Relaxed structures from a DFT study of these cases:
- MoO2Cl2 adsorbed on a full inhibitor layer of pivalic acid (bound by tBuCOOH + OH* → C5H9O2* + H2O; 3.6 per nm²) on amorphous Al2O3 with 7.2 OH per nm²
- the reaction [C5H9O2]* + MoO2Cl2 → Cl* + [C5H9O2]MoO2Cl* at a full inhibitor layer of pivalic acid (bound by tBuCOOH + OH* → C5H9O2* + H2O; 3.6 per nm²) on amorphous Al2O3 with 7.2 OH per nm²
- the reaction O-H* + MoO2Cl2 → O-MoO2Cl* + HCl at a full inhibitor layer of pivalic acid (bound by tBuCOOH + OH* → C5H9O2* + H2O; 3.6 per nm²) on amorphous Al2O3 with 7.2 OH per nm²
- MoO2Cl2 adsorbed on a full inhibitor layer of pivalic acid (bound by tBuCOOH + OH* → C5H9O2* + H2O; 3.6 per nm²), less one molecule per cell, on amorphous Al2O3 with 7.2 OH per nm²
- the reaction O-H* + MoO2Cl2 → O-MoO2Cl* + HCl at a full inhibitor layer of pivalic acid (bound by tBuCOOH + OH* → C5H9O2* + H2O; 3.6 per nm²), less one molecule per cell, on amorphous Al2O3 with 7.2 OH per nm²
- the reaction [C5H9O2]* + MoO2Cl2 → Cl* + [C5H9O2]MoO2Cl at a full inhibitor layer of pivalic acid (bound by tBuCOOH + OH* → C5H9O2* + H2O; 3.6 per nm²), less one molecule per cell, on amorphous Al2O3 with 7.2 OH per nm²

They can include metastable forms and reference structures, such as a clean host or a free molecule. Learned potentials proposed many of the starting structures, and made any amorphous part.

A slab (Al36C20Cl2H46MoO67), relaxed in r2SCAN+rVV10 with the first 52 atoms held:
172
Lattice="10.3634 0 0 -0.0736 10.699 0 0 0 32.5" pbc="T T F"
H 0.559 4.656 6
H 9.607 0.713 6.199
H 5.632 10.403 6.731
O 0.467 5.129 6.829
O 9.748 10.666 6.761
H 9.216 6.821 7.071
O 5.081 10.394 7.52
H 5.85 3.325 7.611
H 1.074 0.032 7.696
O 8.667 6.339 7.703
O 9.895 2.857 7.856
O 7.309 9.059 7.923
O 7.394 1.112 8.008
O 5.21 2.731 8.013
O 2.407 3.369 8.13
Al 9.449 4.684 8.081
Al 1.776 5.05 8.104
O 2.843 6.349 8.106
Al 8.641 10.293 8.097
O 1.708 0.529 8.281
Al 1.059 2.227 8.485
Al 5.694 1.061 8.626
O 7.882 4.029 8.639
O 9.609 8.793 8.656
Al 8.473 2.212 8.85
Al 5.698 9.097 8.78
Al 8.071 7.672 8.858
O 3.776 9.044 9.201
Al 3.864 3.176 9.336
O 0.419 4.942 9.326
O 9.387 0.712 9.424
Al 3.141 7.388 9.432
O 4.031 1.361 9.509
O 6.329 7.542 9.528
Al 2.936 10.63 9.5
O 5.972 10.427 9.972
Al 6.879 4.149 10.114
O 0.801 2.328 10.245
O 5.134 4.168 10.174
Al 10.305 8.272 10.16
O 1.593 7.613 10.329
O 9.011 7.104 10.36
O 7.605 2.534 10.503
O 2.728 4.054 10.619
Al 0.226 0.58 10.739
O 4.096 6.629 10.674
Al 0.954 4.024 10.781
O 1.936 10.629 10.955
O 7.274 5.504 11.122
Al 5.875 6.843 11.183
O 9.971 9.604 11.252
Al 4.009 4.947 11.604
Al 5.892 10.123 11.646
Al 8.877 5.956 11.715
O 10.07 4.602 11.95
Al 8.048 1.804 12.114
Al 1.997 7.294 12.08
O 9.769 1.296 12.241
O 6.399 8.432 12.182
O 2.479 5.66 12.55
O 4.4 10.506 12.545
O 6.905 0.53 12.588
O 5.238 5.967 12.61
O 0.282 7.469 12.671
Al 2.543 10.402 12.668
O 4.484 3.581 12.797
Al 10.104 9.172 12.897
O 2.742 8.544 13.078
O 2.33 1.435 13.219
O 7.605 3.13 13.165
O 8.647 6.02 13.546
O 0.884 10.243 13.556
Al 3.523 2.504 13.789
Al 6.002 3.308 13.764
Al 9.73 4.432 13.793
Al 7.098 8.449 13.846
Al 0.438 1.232 13.854
O 8.855 8.677 14.036
Al 5.409 0.148 14.083
O 0.217 2.958 14.304
Al 2.3 5.377 14.274
Al 5.151 6.13 14.307
O 5.089 1.854 14.473
O 0.612 5.569 14.55
Al 10.045 7.093 14.45
H 1.591 3.343 14.734
O 2.579 3.692 14.77
O 6.522 7.111 14.807
O 6.708 9.906 14.798
O 9.125 1.024 14.873
O 5.993 4.674 14.9
O 3.515 6.547 14.852
Al 2.866 8.327 14.958
O 4.076 9.755 15.02
Al 7.559 5.584 15.203
O 1.033 8.114 15.213
O 8.714 4.237 15.304
Al 8.264 10.354 15.602
O 1.397 1.079 15.698
Al 9.225 2.609 15.693
H 0.571 8.749 15.821
O 9.051 6.788 16.025
H 4.439 9.692 15.966
H 3.664 0.848 16.497
O 9.509 9.48 16.478
C 1.183 1.679 16.77
O 3.029 8.142 16.833
O 0.145 2.405 16.989
H 3.864 2.535 16.995
O 7.883 2.453 16.996
O 7.515 5.795 17.143
O 7.541 0.268 17.174
C 8.636 6.359 17.169
C 3.589 1.534 17.334
H 1.013 6.39 17.31
O 4.906 9.203 17.393
H 9.52 9.7 17.41
H 0.324 4.768 17.551
H 5 5.704 17.592
C 4.062 8.317 17.59
C 7.54 1.434 17.66
H 3.23 5.741 17.664
H 1.879 10.048 17.768
C 2.177 1.514 17.91
C 0.472 5.749 18.007
H 4.302 1.213 18.092
C 4.142 5.915 18.234
H 0.078 8.334 18.344
C 9.495 6.379 18.412
C 1.884 0.136 18.519
H 2.233 3.584 18.544
H 6.763 3.722 18.806
C 4.198 7.351 18.772
H 6.358 7.479 18.811
H 1.076 5.617 18.905
H 0.889 0.108 18.973
C 2.032 2.601 18.969
H 5.345 2.711 19.045
C 9.731 7.791 18.962
H 8.8 8.359 19.045
C 7.221 1.613 19.137
H 8.658 4.518 19.117
H 4.175 5.211 19.071
H 5.613 0.135 19.218
H 2.082 7.579 19.223
H 2.548 10.622 19.296
H 1.036 2.615 19.412
H 9.179 2.577 19.361
C 6.375 2.871 19.361
C 8.829 5.525 19.486
C 5.518 7.573 19.499
H 7.118 10.204 19.634
C 6.547 0.379 19.724
H 9.178 0.848 19.729
C 3.037 7.607 19.739
C 8.599 1.773 19.81
H 2.762 2.425 19.765
H 7.87 5.94 19.796
H 10.158 7.702 19.962
H 5.556 8.562 19.953
H 3.141 8.584 20.218
H 5.626 6.825 20.29
H 6.369 3.118 20.426
H 9.487 5.472 20.356
H 3.035 6.845 20.524
H 6.348 0.552 20.785
H 8.458 1.99 20.871
O 0.502 9.831 21.504
Cl 3.544 0.295 22.068
O 0.669 1.76 22.087
Mo 1.332 0.271 22.475
Cl 0.836 10.506 24.635

A slab (Al36C20Cl2H46MoO67), relaxed in r2SCAN+rVV10 with the first 52 atoms held:
172
Lattice="10.3634 0 0 -0.0736 10.699 0 0 0 32.5" pbc="T T F"
H 0.559 4.656 6
H 9.607 0.713 6.199
H 5.632 10.403 6.731
O 0.467 5.129 6.829
O 9.748 10.666 6.761
H 9.216 6.821 7.071
O 5.081 10.394 7.52
H 5.85 3.325 7.611
H 1.074 0.032 7.696
O 8.667 6.339 7.703
O 9.895 2.857 7.856
O 7.309 9.059 7.923
O 7.394 1.112 8.008
O 5.21 2.731 8.013
O 2.407 3.369 8.13
Al 9.449 4.684 8.081
Al 1.776 5.05 8.104
O 2.843 6.349 8.106
Al 8.641 10.293 8.097
O 1.708 0.529 8.281
Al 1.059 2.227 8.485
Al 5.694 1.061 8.626
O 7.882 4.029 8.639
O 9.609 8.793 8.656
Al 8.473 2.212 8.85
Al 5.698 9.097 8.78
Al 8.071 7.672 8.858
O 3.776 9.044 9.201
Al 3.864 3.176 9.336
O 0.419 4.942 9.326
O 9.387 0.712 9.424
Al 3.141 7.388 9.432
O 4.031 1.361 9.509
O 6.329 7.542 9.528
Al 2.936 10.63 9.5
O 5.972 10.427 9.972
Al 6.879 4.149 10.114
O 0.801 2.328 10.245
O 5.134 4.168 10.174
Al 10.305 8.272 10.16
O 1.593 7.613 10.329
O 9.011 7.104 10.36
O 7.605 2.534 10.503
O 2.728 4.054 10.619
Al 0.226 0.58 10.739
O 4.096 6.629 10.674
Al 0.954 4.024 10.781
O 1.936 10.629 10.955
O 7.274 5.504 11.122
Al 5.875 6.843 11.183
O 9.971 9.604 11.252
Al 4.009 4.947 11.604
Al 5.89 10.124 11.646
Al 8.876 5.956 11.715
O 10.072 4.604 11.951
Al 8.047 1.803 12.115
Al 1.997 7.294 12.08
O 9.77 1.298 12.238
O 6.397 8.432 12.182
O 4.398 10.509 12.543
O 6.903 0.53 12.587
O 2.481 5.661 12.552
O 5.238 5.966 12.61
O 0.283 7.469 12.672
Al 2.542 10.402 12.668
O 4.481 3.581 12.802
Al 10.105 9.172 12.897
O 2.742 8.544 13.077
O 2.327 1.436 13.222
O 7.6 3.123 13.17
O 8.651 6.022 13.545
O 0.884 10.244 13.555
Al 0.435 1.232 13.849
Al 3.521 2.503 13.794
Al 5.999 3.304 13.769
Al 9.741 4.438 13.795
Al 7.098 8.449 13.845
O 8.855 8.678 14.035
Al 5.405 0.147 14.083
O 0.217 2.957 14.306
Al 2.304 5.377 14.277
Al 5.153 6.131 14.307
O 5.083 1.852 14.481
Al 10.046 7.097 14.452
O 0.617 5.573 14.553
H 1.592 3.342 14.745
O 2.579 3.692 14.778
O 6.525 7.11 14.806
O 6.708 9.907 14.795
O 9.12 1.02 14.854
O 5.994 4.674 14.901
O 3.518 6.549 14.856
Al 2.867 8.329 14.959
O 4.085 9.746 15.013
Al 7.56 5.583 15.201
O 1.036 8.117 15.214
O 8.721 4.243 15.3
Al 8.263 10.354 15.595
O 1.384 1.071 15.706
Al 9.209 2.604 15.674
H 0.576 8.755 15.82
O 9.057 6.795 16.029
H 4.475 9.659 15.951
O 9.511 9.491 16.473
H 3.595 0.686 16.592
C 1.145 1.65 16.783
O 3.029 8.157 16.84
O 7.834 2.457 16.941
O 0.1 2.371 16.992
H 3.841 2.392 16.996
O 7.523 5.79 17.141
O 7.543 0.27 17.171
C 8.641 6.361 17.169
H 1.009 6.322 17.305
O 4.958 9.152 17.34
C 3.531 1.42 17.389
H 9.5 9.684 17.41
C 7.508 1.446 17.627
H 0.282 4.723 17.587
H 5.011 5.683 17.576
C 4.087 8.3 17.569
H 3.241 5.734 17.659
C 2.114 1.479 17.945
H 1.803 10.01 17.907
C 0.456 5.71 18.019
H 4.222 1.125 18.177
C 4.158 5.904 18.222
H 0.118 8.315 18.271
C 9.498 6.386 18.413
H 2.252 3.569 18.492
C 1.762 0.139 18.609
H 6.721 3.762 18.724
C 4.226 7.342 18.755
H 6.387 7.467 18.772
H 5.294 2.753 18.912
H 1.061 5.587 18.919
C 9.779 7.802 18.924
H 0.735 0.145 18.991
C 1.998 2.615 18.956
H 8.861 8.389 19.025
H 5.616 0.118 19.127
C 7.164 1.656 19.093
H 4.191 5.204 19.063
H 8.598 4.574 19.172
H 2.115 7.552 19.228
H 9.106 2.65 19.319
C 6.309 2.915 19.271
H 0.994 2.693 19.372
C 8.811 5.583 19.513
C 5.555 7.562 19.468
H 2.363 10.669 19.453
C 6.494 0.425 19.694
H 9.12 0.929 19.714
C 3.077 7.603 19.731
H 7.105 10.276 19.699
C 8.532 1.848 19.778
H 2.704 2.44 19.774
H 7.872 6.042 19.821
H 10.237 7.719 19.912
H 5.599 8.551 19.923
H 3.173 8.588 20.193
H 6.257 3.172 20.333
H 5.668 6.813 20.257
H 9.477 5.529 20.378
H 3.092 6.857 20.532
H 6.204 0.636 20.728
H 8.374 2.078 20.835
O 8.953 9.659 21.624
O 1.038 8.637 22.034
Cl 0.942 1.151 22.225
Mo -0.028 9.82 22.557
Cl 9.827 9.475 24.722

A slab (Al36C20Cl2H46MoO67), relaxed in r2SCAN+rVV10 with the first 52 atoms held:
172
Lattice="10.3634 0 0 -0.0736 10.699 0 0 0 32.5" pbc="T T F"
H 0.559 4.656 6
H 9.607 0.713 6.199
H 5.632 10.403 6.731
O 0.467 5.129 6.829
O 9.748 10.666 6.761
H 9.216 6.821 7.071
O 5.081 10.394 7.52
H 5.85 3.325 7.611
H 1.074 0.032 7.696
O 8.667 6.339 7.703
O 9.895 2.857 7.856
O 7.309 9.059 7.923
O 7.394 1.112 8.008
O 5.21 2.731 8.013
O 2.407 3.369 8.13
Al 9.449 4.684 8.081
Al 1.776 5.05 8.104
O 2.843 6.349 8.106
Al 8.641 10.293 8.097
O 1.708 0.529 8.281
Al 1.059 2.227 8.485
Al 5.694 1.061 8.626
O 7.882 4.029 8.639
O 9.609 8.793 8.656
Al 8.473 2.212 8.85
Al 5.698 9.097 8.78
Al 8.071 7.672 8.858
O 3.776 9.044 9.201
Al 3.864 3.176 9.336
O 0.419 4.942 9.326
O 9.387 0.712 9.424
Al 3.141 7.388 9.432
O 4.031 1.361 9.509
O 6.329 7.542 9.528
Al 2.936 10.63 9.5
O 5.972 10.427 9.972
Al 6.879 4.149 10.114
O 0.801 2.328 10.245
O 5.134 4.168 10.174
Al 10.305 8.272 10.16
O 1.593 7.613 10.329
O 9.011 7.104 10.36
O 7.605 2.534 10.503
O 2.728 4.054 10.619
Al 0.226 0.58 10.739
O 4.096 6.629 10.674
Al 0.954 4.024 10.781
O 1.936 10.629 10.955
O 7.274 5.504 11.122
Al 5.875 6.843 11.183
O 9.971 9.604 11.252
Al 4.009 4.947 11.604
Al 5.89 10.122 11.646
Al 8.879 5.954 11.715
O 10.069 4.597 11.949
Al 8.047 1.806 12.113
Al 1.999 7.291 12.078
O 9.767 1.296 12.246
O 6.397 8.433 12.184
O 2.48 5.658 12.549
O 4.397 10.506 12.542
O 6.897 0.536 12.588
O 5.239 5.965 12.61
O 0.287 7.461 12.664
Al 2.54 10.403 12.668
O 4.485 3.58 12.794
Al 10.107 9.165 12.894
O 2.737 8.545 13.077
O 2.329 1.434 13.223
O 7.61 3.135 13.164
O 8.644 6.008 13.545
O 0.879 10.243 13.558
Al 3.523 2.506 13.788
Al 6.004 3.31 13.76
Al 9.721 4.424 13.792
Al 7.102 8.449 13.847
Al 0.436 1.231 13.86
O 8.857 8.65 14.014
Al 5.407 0.151 14.076
O 0.22 2.957 14.312
Al 2.295 5.376 14.272
Al 5.15 6.131 14.307
Al 10.037 7.092 14.442
O 5.091 1.857 14.472
O 0.608 5.569 14.548
H 1.59 3.343 14.732
O 2.58 3.693 14.768
O 3.512 6.548 14.847
O 6.523 7.11 14.808
O 6.707 9.908 14.793
O 9.119 1.037 14.899
O 5.993 4.673 14.9
Al 2.865 8.329 14.955
O 4.074 9.758 15.018
Al 7.558 5.582 15.204
O 1.027 8.12 15.212
O 8.713 4.234 15.311
Al 8.22 10.394 15.637
O 1.398 1.068 15.705
Al 9.246 2.619 15.719
H 0.574 8.748 15.825
O 9.055 6.787 16.025
H 4.439 9.691 15.963
H 3.691 0.892 16.484
O 9.44 9.488 16.503
C 1.201 1.674 16.777
O 3.032 8.134 16.827
O 0.178 2.423 16.998
H 3.867 2.568 17.027
O 7.935 2.481 17.066
O 7.522 5.793 17.147
O 7.462 0.316 17.17
C 8.645 6.355 17.167
C 3.606 1.554 17.339
H 1.025 6.436 17.295
O 4.914 9.187 17.383
H 0.368 4.798 17.507
H 9.344 9.535 17.453
H 3.226 5.728 17.638
H 4.994 5.682 17.553
C 4.07 8.301 17.578
C 7.532 1.464 17.695
H 1.933 10.031 17.72
C 2.195 1.495 17.914
C 0.499 5.771 17.981
H 4.324 1.222 18.088
C 4.142 5.894 18.203
C 9.514 6.367 18.406
H 0.057 8.347 18.38
C 1.922 0.099 18.489
H 2.204 3.551 18.609
C 4.212 7.326 18.751
H 6.372 7.426 18.773
H 0.925 0.044 18.935
H 6.757 3.724 18.888
H 1.11 5.633 18.874
C 2.028 2.549 19.001
H 4.178 5.184 19.035
C 9.726 7.77 18.988
H 5.341 2.71 19.128
H 8.7 4.482 19.059
H 8.783 8.311 19.104
H 5.611 0.124 19.206
C 7.215 1.609 19.175
H 2.103 7.582 19.224
H 2.583 10.581 19.267
H 1.031 2.528 19.44
C 6.375 2.864 19.433
H 9.15 2.596 19.471
C 8.869 5.476 19.462
C 5.54 7.532 19.467
H 7.112 10.191 19.633
C 6.536 0.363 19.73
H 9.193 0.843 19.688
C 3.062 7.584 19.732
H 2.764 2.366 19.791
H 7.912 5.874 19.8
C 8.594 1.743 19.851
H 5.593 8.522 19.919
H 10.168 7.668 19.981
H 3.188 8.55 20.227
H 9.54 5.4 20.32
H 5.646 6.785 20.259
H 6.383 3.092 20.502
H 3.054 6.809 20.504
H 6.322 0.515 20.79
H 8.448 1.861 20.927
O 0.386 10.2 21.514
Cl 3.555 0.249 22.09
Mo 1.366 0.417 22.588
Cl 0.66 2.551 22.572
O 1.028 10.466 24.109

A slab (Al36C20ClH45MoO67), relaxed in r2SCAN+rVV10 with the first 52 atoms held:
170
Lattice="10.3634 0 0 -0.0736 10.699 0 0 0 32.5" pbc="T T F"
H 0.559 4.656 6
H 9.607 0.713 6.199
H 5.632 10.403 6.731
O 0.467 5.129 6.829
O 9.748 10.666 6.761
H 9.216 6.821 7.071
O 5.081 10.394 7.52
H 5.85 3.325 7.611
H 1.074 0.032 7.696
O 8.667 6.339 7.703
O 9.895 2.857 7.856
O 7.309 9.059 7.923
O 7.394 1.112 8.008
O 5.21 2.731 8.013
O 2.407 3.369 8.13
Al 9.449 4.684 8.081
Al 1.776 5.05 8.104
O 2.843 6.349 8.106
Al 8.641 10.293 8.097
O 1.708 0.529 8.281
Al 1.059 2.227 8.485
Al 5.694 1.061 8.626
O 7.882 4.029 8.639
O 9.609 8.793 8.656
Al 8.473 2.212 8.85
Al 5.698 9.097 8.78
Al 8.071 7.672 8.858
O 3.776 9.044 9.201
Al 3.864 3.176 9.336
O 0.419 4.942 9.326
O 9.387 0.712 9.424
Al 3.141 7.388 9.432
O 4.031 1.361 9.509
O 6.329 7.542 9.528
Al 2.936 10.63 9.5
O 5.972 10.427 9.972
Al 6.879 4.149 10.114
O 0.801 2.328 10.245
O 5.134 4.168 10.174
Al 10.305 8.272 10.16
O 1.593 7.613 10.329
O 9.011 7.104 10.36
O 7.605 2.534 10.503
O 2.728 4.054 10.619
Al 0.226 0.58 10.739
O 4.096 6.629 10.674
Al 0.954 4.024 10.781
O 1.936 10.629 10.955
O 7.274 5.504 11.122
Al 5.875 6.843 11.183
O 9.971 9.604 11.252
Al 4.009 4.947 11.604
Al 5.924 10.117 11.641
Al 8.893 5.939 11.708
O 10.001 4.502 11.905
Al 1.98 7.261 12.04
Al 8.061 1.796 12.105
O 6.407 8.464 12.221
O 9.768 1.236 12.284
O 4.42 10.555 12.47
O 6.889 0.553 12.636
O 2.487 5.688 12.614
O 5.255 5.951 12.59
O 0.228 7.4 12.562
Al 2.594 10.379 12.683
O 4.517 3.57 12.753
O 2.799 8.534 12.922
Al 10.095 9.134 12.9
O 2.328 1.475 13.228
O 7.659 3.143 13.166
O 8.575 5.913 13.514
O 0.913 10.181 13.597
Al 6.02 3.338 13.748
Al 0.574 1.211 13.808
Al 3.479 2.628 13.78
Al 9.507 4.205 13.751
Al 7.127 8.527 13.905
Al 5.353 0.258 13.998
O 8.877 8.578 14.008
Al 5.193 6.147 14.276
Al 10.054 6.922 14.328
O 10.324 2.736 14.37
O 0.434 5.283 14.441
Al 2.134 5.67 14.38
O 5.038 1.922 14.496
O 2.568 3.851 14.754
O 6.557 7.13 14.78
Al 2.854 8.297 14.772
O 3.591 10.048 14.784
H 1.642 3.513 14.852
O 5.993 4.684 14.89
O 3.647 6.614 14.891
O 1.317 7.473 14.93
O 6.461 9.928 14.892
Al 7.567 5.595 15.168
O 8.59 4.165 15.378
O 8.757 0.906 15.481
H 3.141 10.581 15.461
O 1.425 1.04 15.764
Al 9.165 2.565 15.87
O 9.064 6.787 15.918
Al 7.51 10.608 16.191
C 1.245 1.734 16.8
O 3.069 8.33 16.799
H 4.007 0.905 16.852
O 5.238 8.498 16.907
O 0.244 2.492 16.997
H 3.629 3.246 16.972
O 7.482 5.985 17.128
C 8.629 6.488 17.082
H 0.825 7.377 17.113
H 0.409 5.041 17.289
O 6.658 0.935 17.444
O 8 2.717 17.404
O 7.992 9.339 17.421
H 2.704 10.435 17.414
C 4.097 8.19 17.466
H 6.019 8.302 17.455
C 3.312 0.651 17.654
H 2.18 3.919 17.725
C 2.947 3.155 17.819
H 10.222 8.622 17.779
C 2.306 1.764 17.896
C 7.133 2.018 17.962
C 0.251 7.618 18.008
H 4.002 5.614 18.082
H 5.431 3.974 18.198
C 10.243 5.185 18.232
H 9.517 4.381 18.332
H 2.408 6.33 18.28
C 9.549 6.562 18.255
H 3.917 0.454 18.532
H 3.497 3.354 18.736
C 3.394 6.253 18.724
O 9.302 0.721 18.762
H 6.948 4.612 18.766
H 6.054 6.76 18.839
C 4.06 7.625 18.873
H 0.908 7.687 18.865
C 6.127 3.959 19.034
H 0.589 5.131 19.061
Mo 8.668 9.869 19.078
C 1.669 1.609 19.28
C 6.637 2.544 19.318
H 2.353 8.931 19.31
H 1.266 0.609 19.429
H 0.864 2.327 19.426
C 5.454 7.438 19.449
H 4.576 1.921 19.507
C 8.787 6.669 19.569
H 8.135 7.547 19.647
H 5.966 8.393 19.573
H 3.313 5.776 19.703
H 8.127 5.812 19.693
H 8.696 3.095 19.823
C 3.262 8.568 19.782
H 5.62 4.345 19.922
H 5.734 0.664 19.961
C 5.532 1.731 19.978
H 2.434 1.774 20.042
H 3.865 9.433 20.064
O 7.336 10.026 20.11
C 7.818 2.662 20.299
H 9.482 6.702 20.405
H 5.375 6.995 20.445
H 8.089 1.697 20.723
H 2.986 8.037 20.695
Cl 10.256 9.298 20.692
H 5.45 2.042 21.023
H 7.505 3.313 21.119

A slab (Al36C20H46O65), relaxed in r2SCAN+rVV10 with the first 52 atoms held:
167
Lattice="10.3634 0 0 -0.0736 10.699 0 0 0 27.5" pbc="T T F"
H 0.559 4.656 6
H 9.607 0.713 6.199
H 5.632 10.403 6.731
O 0.467 5.129 6.829
O 9.748 10.666 6.761
H 9.216 6.821 7.071
O 5.081 10.394 7.52
H 5.85 3.325 7.611
H 1.074 0.032 7.696
O 8.667 6.339 7.703
O 9.895 2.857 7.856
O 7.309 9.059 7.923
O 7.394 1.112 8.008
O 5.21 2.731 8.013
O 2.407 3.369 8.13
Al 9.449 4.684 8.081
Al 1.776 5.05 8.104
O 2.843 6.349 8.106
Al 8.641 10.293 8.097
O 1.708 0.529 8.281
Al 1.059 2.227 8.485
Al 5.694 1.061 8.626
O 7.882 4.029 8.639
O 9.609 8.793 8.656
Al 8.473 2.212 8.85
Al 5.698 9.097 8.78
Al 8.071 7.672 8.858
O 3.776 9.044 9.201
Al 3.864 3.176 9.336
O 0.419 4.942 9.326
O 9.387 0.712 9.424
Al 3.141 7.388 9.432
O 4.031 1.361 9.509
O 6.329 7.542 9.528
Al 2.936 10.63 9.5
O 5.972 10.427 9.972
Al 6.879 4.149 10.114
O 0.801 2.328 10.245
O 5.134 4.168 10.174
Al 10.305 8.272 10.16
O 1.593 7.613 10.329
O 9.011 7.104 10.36
O 7.605 2.534 10.503
O 2.728 4.054 10.619
Al 0.226 0.58 10.739
O 4.096 6.629 10.674
Al 0.954 4.024 10.781
O 1.936 10.629 10.955
O 7.274 5.504 11.122
Al 5.875 6.843 11.183
O 9.971 9.604 11.252
Al 4.009 4.947 11.604
Al 5.906 10.122 11.649
Al 8.872 5.955 11.707
O 10.045 4.58 11.935
Al 8.062 1.806 12.109
Al 2.003 7.274 12.073
O 6.404 8.432 12.195
O 9.781 1.282 12.286
O 4.397 10.494 12.529
O 6.916 0.548 12.565
O 2.48 5.651 12.551
O 5.243 5.956 12.604
O 4.505 3.546 12.749
O 0.288 7.449 12.657
Al 2.539 10.396 12.668
Al 10.078 9.15 12.889
O 2.74 8.541 13.057
O 7.653 3.153 13.162
O 2.335 1.402 13.272
O 8.621 5.979 13.547
O 0.869 10.193 13.578
Al 6.009 3.289 13.724
Al 3.5 2.549 13.814
Al 9.659 4.399 13.757
Al 0.448 1.167 13.91
Al 7.106 8.459 13.874
O 8.86 8.581 14
Al 5.337 0.151 14.079
O 0.261 2.944 14.284
Al 2.293 5.334 14.287
Al 5.152 6.108 14.3
Al 10.022 7.051 14.402
O 5.094 1.858 14.459
O 0.577 5.514 14.507
H 1.207 3.266 14.592
O 2.62 3.711 14.773
O 3.527 6.544 14.834
O 6.527 7.096 14.806
O 6.647 9.928 14.774
O 6.003 4.647 14.881
Al 2.9 8.304 14.903
O 9.059 1.096 15.01
O 4.03 9.766 15.019
Al 7.542 5.558 15.196
O 1.08 8.022 15.196
O 8.721 4.224 15.313
O 1.345 1.024 15.722
Al 9.225 2.654 15.844
Al 7.958 10.587 15.778
H 4.36 9.723 15.984
O 9.226 6.854 16.097
H 1.031 7.855 16.146
H 3.688 0.907 16.441
H 9.708 9.275 16.449
C 1.226 1.71 16.761
O 2.97 8.12 16.803
O 8.88 9.584 16.82
H 3.884 2.589 16.945
O 0.264 2.531 16.963
O 7.013 0.672 17.087
O 7.566 5.858 17.071
C 8.674 6.452 17.177
C 3.628 1.584 17.286
O 8.062 2.607 17.277
O 4.765 9.27 17.419
H 0.544 5.187 17.525
C 3.942 8.365 17.618
C 7.379 1.668 17.773
H 3.959 5.611 17.782
H 1.976 10.084 17.78
C 2.227 1.551 17.884
H 4.358 1.257 18.022
H 0.774 7.732 17.95
H 9.624 4.318 18.361
C 10.263 5.197 18.406
H 2.391 6.17 18.366
C 1.934 0.183 18.512
H 2.246 3.625 18.508
C 9.42 6.481 18.49
H 6.061 6.832 18.457
C 3.448 6.11 18.611
H 9.754 8.623 18.617
C -0.044 7.694 18.672
H 0.917 0.143 18.911
C 2.077 2.639 18.94
C 4.045 7.491 18.869
H 6.638 3.879 19.042
H 5.185 2.881 19.093
H 5.499 0.217 19.188
C 5.51 7.344 19.243
H 2.634 0.016 19.33
C 7.055 1.755 19.254
H 0.524 5.131 19.299
H 1.086 2.627 19.394
H 5.968 8.318 19.403
C 6.187 2.999 19.502
H 3.564 5.489 19.503
H 7.769 5.575 19.584
H 7.008 10.333 19.649
H 9.085 1.113 19.741
H 2.82 2.478 19.726
H 8.88 2.872 19.708
C 8.495 6.376 19.698
H 0.421 7.611 19.656
C 6.393 0.475 19.752
H 2.287 8.421 19.795
H 7.963 7.31 19.869
C 8.402 1.932 19.98
C 3.322 8.187 20.03
H 5.594 6.756 20.161
H 3.835 9.113 20.297
H 6.103 3.168 20.578
H 9.106 6.166 20.579
H 6.136 0.587 20.808
H 3.337 7.528 20.903
H 8.224 1.925 21.057
